Relaxed structures: MnAl3

Biaxial strain was applied to MnAl3 in the (001) plane. Positive strain is tensile. The atoms and the rest of the lattice relaxed, so that the only stress is the imposed one.

MnAl3 (P42/mnm), -0.8% biaxial strain in the (001) plane, spin-polarized, relaxed in PBEsol (VASP):
{"group": "P4_2/mnm", "cell": {"a": 6.149, "c": 6.679}, "sites": [["Al", "4c", 0, 0.5, 0], ["Al", "8j", 0.1652, 0.8348, 0.2455], ["Mn", "4f", 0.138, 0.138, 0]]}

MnAl3 (P42/mnm), +0.8% biaxial strain in the (001) plane, spin-polarized, relaxed in PBEsol (VASP):
{"group": "P4_2/mnm", "cell": {"a": 6.248, "c": 6.542}, "sites": [["Al", "4c", 0, 0.5, 0], ["Al", "8j", 0.1641, 0.8359, 0.2456], ["Mn", "4f", 0.1382, 0.1382, 0]]}

MnAl3 (P42/mnm), +1.6% biaxial strain in the (001) plane, spin-polarized, relaxed in PBEsol (VASP):
{"group": "P4_2/mnm", "cell": {"a": 6.298, "c": 6.473}, "sites": [["Al", "4c", 0, 0.5, 0], ["Al", "8j", 0.1636, 0.8364, 0.2459], ["Mn", "4f", 0.138, 0.138, 0]]}

MnAl3 (P42/mnm), +1.6% biaxial strain in the (001) plane, other dimensions held, spin-polarized, relaxed in PBEsol (VASP):
{"group": "P4_2/mnm", "cell": {"a": 6.298, "c": 6.611}, "sites": [["Al", "4c", 0, 0.5, 0], ["Al", "8j", 0.1643, 0.8357, 0.2446], ["Mn", "4f", 0.1383, 0.1383, 0]]}
